Relaxed structures: Fm-3m Li3Sb(111) on F-43m GaAs(111)B

6 cells of Li3Sb(111) on 8 of GaAs(111)B, with [11-2] along [10-1]; the film is strained by +0.0% and +0.0% in the plane and +0.1% along its normal. The learned potential PET-MAD placed the film on the substrate, for up to three pairs of terminations. DFT then relaxed up to 6 Å on each side of the interface, with the rest of the substrate held and the rest of the film rigid, and the same atoms of each slab alone.

The interface (56 As, 56 Ga, 108 Li and 36 Sb atoms), relaxed in r2SCAN+rVV10:
256
Lattice="7.9899 0 0 0 13.8389 0 0 0 57.6" pbc="T T F"
Ga 3.992 2.481 6.945
Ga 2.153 5.671 6.941
Ga 5.836 5.673 6.946
Ga 7.987 9.4 6.945
Ga 1.841 12.592 6.946
Ga 6.148 12.59 6.941
As 7.987 0.291 7.029
As 1.741 3.31 7.026
As 6.244 3.308 7.028
As 3.992 7.21 7.029
As 2.249 10.227 7.028
As 5.736 10.229 7.026
As 0 6.915 7.089
As 3.995 13.834 7.089
Ga 0.002 0.004 9.51
Ga 1.993 3.455 9.508
Ga 5.999 3.454 9.51
Ga 3.997 6.924 9.51
Ga 2.004 10.374 9.51
Ga 5.988 10.374 9.508
Ga 3.998 -0.001 9.585
Ga 0.003 6.918 9.585
As 1.993 1.155 10.375
As 6.001 1.155 10.376
As 0.002 4.604 10.375
As 3.996 4.611 10.365
As 2.006 8.074 10.376
As 5.988 8.075 10.375
As 0.001 11.53 10.365
As 3.997 11.524 10.375
Ga 1.998 1.153 12.812
Ga 5.992 1.153 12.812
Ga 0 4.613 12.812
Ga 3.995 4.613 12.812
Ga 1.998 8.073 12.812
Ga 5.992 8.073 12.812
Ga 0 11.532 12.812
Ga 3.995 11.532 12.812
As 0 2.307 13.627
As 3.995 2.307 13.627
As 1.998 5.766 13.627
As 5.992 5.766 13.627
As 0 9.226 13.627
As 3.995 9.226 13.627
As 1.998 12.686 13.627
As 5.992 12.686 13.627
Ga 0 2.307 16.073
Ga 3.995 2.307 16.073
Ga 1.998 5.766 16.073
Ga 5.992 5.766 16.073
Ga 0 9.226 16.073
Ga 3.995 9.226 16.073
Ga 1.998 12.686 16.073
Ga 5.992 12.686 16.073
As 0 0 16.889
As 3.995 0 16.889
As 1.998 3.46 16.889
As 5.992 3.46 16.889
As 0 6.919 16.889
As 3.995 6.919 16.889
As 1.998 10.379 16.889
As 5.992 10.379 16.889
Ga 0 0 19.335
Ga 3.995 0 19.335
Ga 1.998 3.46 19.335
Ga 5.992 3.46 19.335
Ga 0 6.919 19.335
Ga 3.995 6.919 19.335
Ga 1.998 10.379 19.335
Ga 5.992 10.379 19.335
As 1.998 1.153 20.151
As 5.992 1.153 20.151
As 0 4.613 20.151
As 3.995 4.613 20.151
As 1.998 8.073 20.151
As 5.992 8.073 20.151
As 0 11.532 20.151
As 3.995 11.532 20.151
Ga 1.998 1.153 22.597
Ga 5.992 1.153 22.597
Ga 0 4.613 22.597
Ga 3.995 4.613 22.597
Ga 1.998 8.073 22.597
Ga 5.992 8.073 22.597
Ga 0 11.532 22.597
Ga 3.995 11.532 22.597
As 3.997 2.307 23.342
As 0.003 2.305 23.376
As 1.998 5.784 23.409
As 4.011 9.218 23.41
As 7.981 9.222 23.424
As 5.988 12.695 23.355
As 5.987 5.744 23.465
As 1.991 12.689 23.471
Ga 4.003 2.348 25.743
Ga 7.988 2.328 25.795
Ga 5.946 12.57 25.755
Ga 1.947 5.889 25.851
Ga 4.063 9.232 25.855
Ga 7.928 9.182 25.879
Ga 1.903 12.461 25.945
Ga 6.028 5.723 25.956
As 2.035 3.56 26.613
As 3.918 0.03 26.668
As 7.907 0.007 26.756
As 5.993 3.312 26.83
As 4.02 6.91 26.765
As 2.017 10.207 26.769
As 7.949 6.909 26.885
As 5.996 10.421 26.853
Li 1.771 1.474 27.849
Ga 5.807 0.607 28.175
Li 3.776 3.452 28.748
Li 1.15 4.84 28.712
Li 3.741 10.433 28.771
Li 1.122 9.053 28.876
Ga 4.09 6.91 29.278
Li 6.77 11.117 29.311
Li 6.909 2.812 29.356
Li 7.079 6.897 29.397
Li 3.16 13.531 29.484
Li 0.257 13.679 29.634
Sb 1.582 2.219 30.474
Sb 5.473 4.812 30.544
Sb 5.461 8.956 30.549
Sb 1.555 11.418 30.54
Sb 1.685 6.846 30.597
Sb 5.647 13.709 30.654
Li 4.278 2.177 31.525
Li 0.148 4.52 31.491
Li 0.12 9.191 31.526
Li 4.219 11.439 31.543
Li 2.857 4.504 31.774
Li 2.82 9.165 31.783
Li 4.215 6.862 31.889
Li 7.378 1.53 32.19
Li 2.068 13.732 32.171
Li 7.371 12.073 32.26
Li 6.839 6.845 32.561
Li 1.66 2.345 33.411
Li 5.513 4.502 33.398
Li 1.689 6.844 33.426
Li 5.506 9.191 33.402
Li 1.669 11.317 33.421
Li 5.437 13.805 33.498
Sb 0.231 4.572 34.294
Sb 0.228 9.12 34.32
Sb 4.26 11.476 34.35
Sb 4.237 2.251 34.364
Sb 0.245 13.772 34.357
Sb 4.284 6.854 34.485
Li 6.909 2.24 35.255
Li 2.914 4.546 35.255
Li 6.909 6.853 35.255
Li 2.914 9.159 35.255
Li 6.909 11.466 35.255
Li 2.914 13.772 35.255
Li 1.582 2.24 36.198
Li 5.577 4.546 36.198
Li 1.582 6.853 36.198
Li 5.577 9.159 36.198
Li 1.582 11.466 36.198
Li 5.577 13.772 36.198
Li 4.246 2.24 37.141
Li 0.251 4.546 37.141
Li 4.246 6.853 37.141
Li 0.251 9.159 37.141
Li 4.246 11.466 37.141
Li 0.251 13.772 37.141
Sb 6.909 2.24 38.085
Sb 2.914 4.546 38.085
Sb 6.909 6.853 38.085
Sb 2.914 9.159 38.085
Sb 6.909 11.466 38.085
Sb 2.914 13.772 38.085
Li 1.582 2.24 39.028
Li 5.577 4.546 39.028
Li 1.582 6.853 39.028
Li 5.577 9.159 39.028
Li 1.582 11.466 39.028
Li 5.577 13.772 39.028
Li 4.246 2.24 39.971
Li 0.251 4.546 39.971
Li 4.246 6.853 39.971
Li 0.251 9.159 39.971
Li 4.246 11.466 39.971
Li 0.251 13.772 39.971
Li 6.909 2.24 40.914
Li 2.914 4.546 40.914
Li 6.909 6.853 40.914
Li 2.914 9.159 40.914
Li 6.909 11.466 40.914
Li 2.914 13.772 40.914
Sb 1.582 2.24 41.858
Sb 5.577 4.546 41.858
Sb 1.582 6.853 41.858
Sb 5.577 9.159 41.858
Sb 1.582 11.466 41.858
Sb 5.577 13.772 41.858
Li 4.246 2.24 42.801
Li 0.251 4.546 42.801
Li 4.246 6.853 42.801
Li 0.251 9.159 42.801
Li 4.246 11.466 42.801
Li 0.251 13.772 42.801
Li 6.909 2.24 43.744
Li 2.914 4.546 43.744
Li 6.909 6.853 43.744
Li 2.914 9.159 43.744
Li 6.909 11.466 43.744
Li 2.914 13.772 43.744
Li 1.582 2.24 44.688
Li 5.577 4.546 44.688
Li 1.582 6.853 44.688
Li 5.577 9.159 44.688
Li 1.582 11.466 44.688
Li 5.577 13.772 44.688
Sb 4.246 2.24 45.631
Sb 0.251 4.546 45.631
Sb 4.246 6.853 45.631
Sb 0.251 9.159 45.631
Sb 4.246 11.466 45.631
Sb 0.251 13.772 45.631
Li 6.89 2.241 46.533
Li 6.89 6.854 46.533
Li 6.89 11.467 46.533
Li 2.943 4.545 46.639
Li 2.943 9.158 46.639
Li 2.943 13.771 46.639
Li 1.47 2.232 47.444
Li 1.47 6.845 47.444
Li 1.47 11.458 47.444
Li 5.718 4.545 47.498
Li 5.718 9.158 47.498
Li 5.718 13.771 47.498
Li 4.243 2.237 48.3
Li 4.243 6.85 48.3
Li 4.243 11.463 48.3
Li 0.314 4.544 48.708
Li 0.314 9.156 48.708
Li 0.314 13.77 48.708
Sb 6.862 2.238 49.323
Sb 6.862 6.851 49.323
Sb 6.862 11.464 49.323
Sb 3.011 4.547 49.591
Sb 3.011 9.16 49.591
Sb 3.011 13.773 49.591
Li 5.792 4.545 50.205
Li 5.792 9.158 50.205
Li 5.792 13.771 50.205
Li 1.43 2.238 50.312
Li 1.43 6.851 50.312
Li 1.43 11.464 50.312
Li 4.272 2.24 50.739
Li 4.272 6.853 50.739
Li 4.272 11.466 50.739

The strained slab of Fm-3m Li3Sb(111) alone (108 Li and 36 Sb atoms), relaxed in r2SCAN+rVV10:
144
Lattice="7.9899 0 0 0 13.8389 0 0 0 34.56" pbc="T T F"
Li 0.185 4.529 6.491
Li 0.185 9.142 6.491
Li 0.184 13.755 6.491
Li 3.028 4.53 6.923
Li 3.029 9.142 6.921
Li 3.028 13.755 6.921
Li 6.663 2.223 7.011
Li 6.664 6.836 7.012
Li 6.663 11.448 7.01
Sb 1.444 2.223 7.652
Sb 1.444 6.837 7.652
Sb 1.444 11.449 7.652
Sb 5.602 4.529 7.903
Sb 5.602 9.142 7.903
Sb 5.601 13.755 7.902
Li 4.147 2.222 8.52
Li 4.147 6.834 8.521
Li 4.147 11.448 8.52
Li 0.244 4.531 8.96
Li 0.244 9.143 8.961
Li 0.243 13.756 8.96
Li 6.721 2.225 9.688
Li 6.718 6.839 9.689
Li 6.719 11.45 9.687
Li 3.065 4.526 9.802
Li 3.067 9.138 9.799
Li 3.063 13.751 9.798
Li 1.517 2.221 10.602
Li 1.516 6.835 10.602
Li 1.516 11.447 10.602
Li 5.615 4.529 10.714
Li 5.615 9.143 10.715
Li 5.614 13.756 10.714
Sb 4.21 2.223 11.551
Sb 4.21 6.835 11.551
Sb 4.21 11.448 11.551
Sb 0.252 4.528 11.657
Sb 0.252 9.141 11.658
Sb 0.252 13.754 11.657
Li 6.891 2.222 12.544
Li 2.896 4.528 12.544
Li 6.891 6.835 12.544
Li 2.896 9.141 12.544
Li 6.891 11.448 12.544
Li 2.896 13.754 12.544
Li 1.564 2.222 13.487
Li 5.559 4.528 13.487
Li 1.564 6.835 13.487
Li 5.559 9.141 13.487
Li 1.564 11.448 13.487
Li 5.559 13.754 13.487
Li 4.227 2.222 14.43
Li 0.232 4.528 14.43
Li 4.227 6.835 14.43
Li 0.232 9.141 14.43
Li 4.227 11.448 14.43
Li 0.232 13.754 14.43
Sb 6.891 2.222 15.374
Sb 2.896 4.528 15.374
Sb 6.891 6.835 15.374
Sb 2.896 9.141 15.374
Sb 6.891 11.448 15.374
Sb 2.896 13.754 15.374
Li 1.564 2.222 16.317
Li 5.559 4.528 16.317
Li 1.564 6.835 16.317
Li 5.559 9.141 16.317
Li 1.564 11.448 16.317
Li 5.559 13.754 16.317
Li 4.227 2.222 17.26
Li 0.232 4.528 17.26
Li 4.227 6.835 17.26
Li 0.232 9.141 17.26
Li 4.227 11.448 17.26
Li 0.232 13.754 17.26
Li 6.891 2.222 18.204
Li 2.896 4.528 18.204
Li 6.891 6.835 18.204
Li 2.896 9.141 18.204
Li 6.891 11.448 18.204
Li 2.896 13.754 18.204
Sb 1.564 2.222 19.147
Sb 5.559 4.528 19.147
Sb 1.564 6.835 19.147
Sb 5.559 9.141 19.147
Sb 1.564 11.448 19.147
Sb 5.559 13.754 19.147
Li 4.227 2.222 20.09
Li 0.232 4.528 20.09
Li 4.227 6.835 20.09
Li 0.232 9.141 20.09
Li 4.227 11.448 20.09
Li 0.232 13.754 20.09
Li 6.891 2.222 21.034
Li 2.896 4.528 21.034
Li 6.891 6.835 21.034
Li 2.896 9.141 21.034
Li 6.891 11.448 21.034
Li 2.896 13.754 21.034
Li 1.564 2.222 21.977
Li 5.559 4.528 21.977
Li 1.564 6.835 21.977
Li 5.559 9.141 21.977
Li 1.564 11.448 21.977
Li 5.559 13.754 21.977
Sb 4.227 2.222 22.92
Sb 0.232 4.528 22.92
Sb 4.227 6.835 22.92
Sb 0.232 9.141 22.92
Sb 4.227 11.448 22.92
Sb 0.232 13.754 22.92
Li 6.872 2.223 23.823
Li 6.872 6.836 23.823
Li 6.872 11.449 23.823
Li 2.925 4.527 23.928
Li 2.925 9.14 23.928
Li 2.925 13.753 23.928
Li 1.452 2.214 24.734
Li 1.452 6.827 24.734
Li 1.452 11.44 24.734
Li 5.699 4.527 24.787
Li 5.699 9.14 24.787
Li 5.699 13.753 24.787
Li 4.224 2.22 25.59
Li 4.224 6.832 25.59
Li 4.224 11.445 25.59
Li 0.295 4.526 25.997
Li 0.295 9.139 25.997
Li 0.295 13.752 25.997
Sb 6.844 2.22 26.613
Sb 6.844 6.833 26.613
Sb 6.844 11.446 26.613
Sb 2.992 4.529 26.88
Sb 2.992 9.142 26.88
Sb 2.992 13.755 26.88
Li 5.773 4.527 27.494
Li 5.773 9.14 27.494
Li 5.773 13.753 27.494
Li 1.412 2.22 27.602
Li 1.412 6.833 27.602
Li 1.412 11.446 27.602
Li 4.254 2.222 28.028
Li 4.254 6.835 28.028
Li 4.254 11.448 28.028

The interface (56 As, 56 Ga, 108 Li and 36 Sb atoms), relaxed in r2SCAN+rVV10:
256
Lattice="7.9899 0 0 0 13.8389 0 0 0 60.48" pbc="T T F"
As 5.987 5.761 7.215
As 1.992 12.681 7.215
Ga 5.987 3.704 8.773
Ga 4.208 6.794 8.781
Ga 7.767 6.79 8.783
Ga 1.992 10.624 8.773
Ga 0.213 13.713 8.781
Ga 3.772 13.71 8.783
As 5.984 1.148 9.302
As 1.989 8.068 9.302
Ga 1.994 3.463 9.656
Ga 5.989 10.382 9.656
As 1.994 1.129 9.921
As 4.017 4.624 9.925
As 7.96 4.619 9.921
As 5.988 8.049 9.921
As 0.022 11.543 9.925
As 3.965 11.538 9.921
Ga 5.992 1.155 12.019
Ga 1.997 8.075 12.019
Ga 1.997 1.166 12.343
Ga 0.011 4.606 12.343
Ga 3.985 4.607 12.346
Ga 5.992 8.085 12.343
Ga 4.006 11.526 12.343
Ga 7.98 11.526 12.346
As 0 2.307 13.077
As 3.995 2.307 13.077
As 1.998 5.766 13.077
As 5.992 5.766 13.077
As 0 9.226 13.077
As 3.995 9.226 13.077
As 1.998 12.686 13.077
As 5.992 12.686 13.077
Ga 0 2.307 15.523
Ga 3.995 2.307 15.523
Ga 1.998 5.766 15.523
Ga 5.992 5.766 15.523
Ga 0 9.226 15.523
Ga 3.995 9.226 15.523
Ga 1.998 12.686 15.523
Ga 5.992 12.686 15.523
As 0 0 16.339
As 3.995 0 16.339
As 1.998 3.46 16.339
As 5.992 3.46 16.339
As 0 6.919 16.339
As 3.995 6.919 16.339
As 1.998 10.379 16.339
As 5.992 10.379 16.339
Ga 0 0 18.785
Ga 3.995 0 18.785
Ga 1.998 3.46 18.785
Ga 5.992 3.46 18.785
Ga 0 6.919 18.785
Ga 3.995 6.919 18.785
Ga 1.998 10.379 18.785
Ga 5.992 10.379 18.785
As 1.998 1.153 19.601
As 5.992 1.153 19.601
As 0 4.613 19.601
As 3.995 4.613 19.601
As 1.998 8.073 19.601
As 5.992 8.073 19.601
As 0 11.532 19.601
As 3.995 11.532 19.601
Ga 1.998 1.153 22.047
Ga 5.992 1.153 22.047
Ga 0 4.613 22.047
Ga 3.995 4.613 22.047
Ga 1.998 8.073 22.047
Ga 5.992 8.073 22.047
Ga 0 11.532 22.047
Ga 3.995 11.532 22.047
As 0 2.307 22.863
As 3.995 2.307 22.863
As 1.998 5.766 22.863
As 5.992 5.766 22.863
As 0 9.226 22.863
As 3.995 9.226 22.863
As 1.998 12.686 22.863
As 5.992 12.686 22.863
Ga 3.991 2.303 25.313
Ga 7.988 2.288 25.319
Ga 2.002 5.79 25.319
Ga 5.971 5.766 25.315
Ga 4 9.227 25.32
Ga 7.982 9.237 25.28
Ga 1.973 12.665 25.321
Ga 5.994 12.686 25.315
As 1.987 3.477 26.131
As 3.995 6.93 26.117
As 7.967 6.926 26.1
As 5.993 10.386 26.144
As 3.978 13.821 26.129
As 7.983 13.83 26.108
As 5.999 3.456 26.152
As 1.994 10.357 26.15
Ga 7.906 7.658 28.396
Ga 3.991 0.482 28.505
Ga 2.408 3.25 28.509
Ga 3.996 6.897 28.544
Ga 1.387 10.032 28.493
Ga 6.558 10.066 28.493
Ga 7.954 13.794 28.533
Ga 5.645 3.196 28.55
As 1.888 1.14 29.531
As 6.05 1.082 29.612
As 4.033 4.671 29.575
As 2.019 7.916 29.598
As 5.848 8.045 29.671
As 7.983 11.633 29.678
Li 7.784 7.255 31.38
Li 2.42 5.744 31.452
Li 2.816 0.126 31.71
Li 2.57 9.092 31.779
Li 1.413 2.485 31.93
Li 5.673 0.159 32.045
Li 5.338 4.646 31.984
Li 5.613 9.413 31.97
Li 1.098 11.62 32.044
Sb 0.124 4.807 32.964
Sb 3.961 11.612 32.976
Sb 4.053 2.327 33.224
Sb 4.126 7.082 33.216
Sb 0.19 0.13 33.271
Sb 0.103 9.344 33.286
Li 6.783 2.487 33.713
Li 6.646 11.682 33.837
Li 2.773 4.662 34.063
Li 1.449 7.039 34.093
Li 6.725 7.002 34.074
Li 2.803 0.037 34.265
Li 2.778 9.397 34.295
Li 1.413 2.357 34.805
Li 1.263 11.63 34.842
Li 5.588 0.293 34.911
Li 5.428 4.659 34.915
Li 5.527 9.306 34.882
Li 0.184 4.809 35.855
Li 4.102 11.665 35.879
Li 0.172 0.115 36.026
Li 4.09 2.4 35.994
Li 4.037 7.044 35.981
Li 0.191 9.239 36.01
Sb 6.796 2.439 36.862
Sb 2.8 4.704 36.929
Sb 6.744 7.019 36.94
Sb 6.784 11.641 36.87
Sb 2.798 0.109 36.993
Sb 2.813 9.375 37.007
Li 5.453 0.115 37.821
Li 1.458 2.421 37.821
Li 5.453 4.728 37.821
Li 1.458 7.034 37.821
Li 5.453 9.341 37.821
Li 1.458 11.647 37.821
Li 0.127 0.115 38.764
Li 4.122 2.421 38.764
Li 0.127 4.728 38.764
Li 4.122 7.034 38.764
Li 0.127 9.341 38.764
Li 4.122 11.647 38.764
Li 2.79 0.115 39.707
Li 6.785 2.421 39.707
Li 2.79 4.728 39.707
Li 6.785 7.034 39.707
Li 2.79 9.341 39.707
Li 6.785 11.647 39.707
Sb 5.453 0.115 40.651
Sb 1.458 2.421 40.651
Sb 5.453 4.728 40.651
Sb 1.458 7.034 40.651
Sb 5.453 9.341 40.651
Sb 1.458 11.647 40.651
Li 0.127 0.115 41.594
Li 4.122 2.421 41.594
Li 0.127 4.728 41.594
Li 4.122 7.034 41.594
Li 0.127 9.341 41.594
Li 4.122 11.647 41.594
Li 2.79 0.115 42.537
Li 6.785 2.421 42.537
Li 2.79 4.728 42.537
Li 6.785 7.034 42.537
Li 2.79 9.341 42.537
Li 6.785 11.647 42.537
Li 5.453 0.115 43.481
Li 1.458 2.421 43.481
Li 5.453 4.728 43.481
Li 1.458 7.034 43.481
Li 5.453 9.341 43.481
Li 1.458 11.647 43.481
Sb 0.127 0.115 44.424
Sb 4.122 2.421 44.424
Sb 0.127 4.728 44.424
Sb 4.122 7.034 44.424
Sb 0.127 9.341 44.424
Sb 4.122 11.647 44.424
Li 2.79 0.115 45.367
Li 6.785 2.421 45.367
Li 2.79 4.728 45.367
Li 6.785 7.034 45.367
Li 2.79 9.341 45.367
Li 6.785 11.647 45.367
Li 5.453 0.115 46.31
Li 1.458 2.421 46.31
Li 5.453 4.728 46.31
Li 1.458 7.034 46.31
Li 5.453 9.341 46.31
Li 1.458 11.647 46.31
Li 0.127 0.115 47.254
Li 4.122 2.421 47.254
Li 0.127 4.728 47.254
Li 4.122 7.034 47.254
Li 0.127 9.341 47.254
Li 4.122 11.647 47.254
Sb 2.79 0.115 48.197
Sb 6.785 2.421 48.197
Sb 2.79 4.728 48.197
Sb 6.785 7.034 48.197
Sb 2.79 9.341 48.197
Sb 6.785 11.647 48.197
Li 1.44 2.422 49.099
Li 1.44 7.035 49.099
Li 1.44 11.648 49.099
Li 5.483 0.113 49.205
Li 5.483 4.726 49.205
Li 5.483 9.339 49.205
Li 4.01 2.413 50.011
Li 4.01 7.026 50.011
Li 4.01 11.639 50.011
Li 0.267 0.113 50.064
Li 0.267 4.726 50.064
Li 0.267 9.339 50.064
Li 6.782 2.419 50.866
Li 6.782 7.032 50.866
Li 6.782 11.644 50.866
Li 2.853 0.112 51.274
Li 2.853 4.725 51.274
Li 2.853 9.338 51.274
Sb 1.412 2.419 51.889
Sb 1.412 7.032 51.889
Sb 1.412 11.645 51.889
Sb 5.55 0.115 52.157
Sb 5.55 4.728 52.157
Sb 5.55 9.341 52.157
Li 0.341 0.113 52.771
Li 0.341 4.726 52.771
Li 0.341 9.339 52.771
Li 3.97 2.419 52.878
Li 3.97 7.032 52.878
Li 3.97 11.645 52.878
Li 6.812 2.421 53.305
Li 6.812 7.034 53.305
Li 6.812 11.647 53.305
